Relaxed structures: Pnma LaYO3(100) on Fddd Ag2SeO4(011)

1 cell of LaYO3(100) on 1 of Ag2SeO4(011), with [001] along [100]; the film is strained by +1.5% and −2.3% in the plane and +0.3% along its normal. The learned potential PET-MAD placed the film on the substrate, for up to three pairs of terminations. DFT then relaxed up to 6 Å on each side of the interface, with the rest of the substrate held and the rest of the film rigid, and the same atoms of each slab alone.

The strained slab of Pnma LaYO3(100) alone (12 La, 36 O and 12 Y atoms), relaxed in r2SCAN+rVV10:
60
Lattice="5.9573 0 0 0 8.2914 0 0 0 30.24" pbc="T T F"
O 1.139 3.91 6.7
O 1.139 7.752 6.706
O 4.224 5.832 7.086
La 1.866 1.686 7.357
Y 5.084 3.868 7.554
Y 5.084 7.796 7.556
O 5.536 1.686 7.737
La 2.023 5.829 7.675
O 3.211 0.186 8.711
O 3.21 3.191 8.708
O 0.052 4.269 9.439
O 0.047 7.402 9.445
O 2.735 5.833 10.132
La 4.795 1.685 10.198
Y 1.959 3.772 10.53
Y 1.958 7.894 10.53
O 1.175 1.688 10.802
La 4.983 5.832 10.89
O 3.752 0.194 11.736
O 3.757 3.183 11.731
O 0.777 4.337 12.414
O 0.774 7.327 12.413
O 4.109 5.833 13.219
La 2.013 1.687 13.295
Y 4.909 3.759 13.596
Y 4.907 7.907 13.597
La 1.846 5.833 13.899
O 5.708 1.687 13.974
O 3.086 0.193 14.783
O 3.08 3.185 14.777
O 0.103 4.335 15.46
O 0.104 7.331 15.462
La 4.825 1.687 16.342
O 2.729 5.833 16.267
Y 1.929 3.76 16.642
Y 1.93 7.905 16.645
La 4.992 5.833 16.945
O 1.13 1.687 17.022
O 3.752 0.194 17.83
O 3.757 3.183 17.824
O 0.777 4.337 18.508
O 0.774 7.327 18.507
La 2.003 1.687 19.348
O 4.154 5.833 19.403
Y 4.939 3.748 19.714
Y 4.937 7.916 19.716
La 1.809 5.832 20.038
O 5.718 1.687 20.127
O 3.018 0.126 20.79
O 3.018 3.245 20.788
O 0.232 4.347 21.529
O 0.231 7.321 21.534
O 2.585 5.831 22.457
La 5.008 1.685 22.591
Y 2.111 3.656 22.676
Y 2.112 8.007 22.679
La 4.849 5.832 22.893
O 1.244 1.686 23.142
O 4.127 3.62 23.545
O 4.128 8.039 23.549
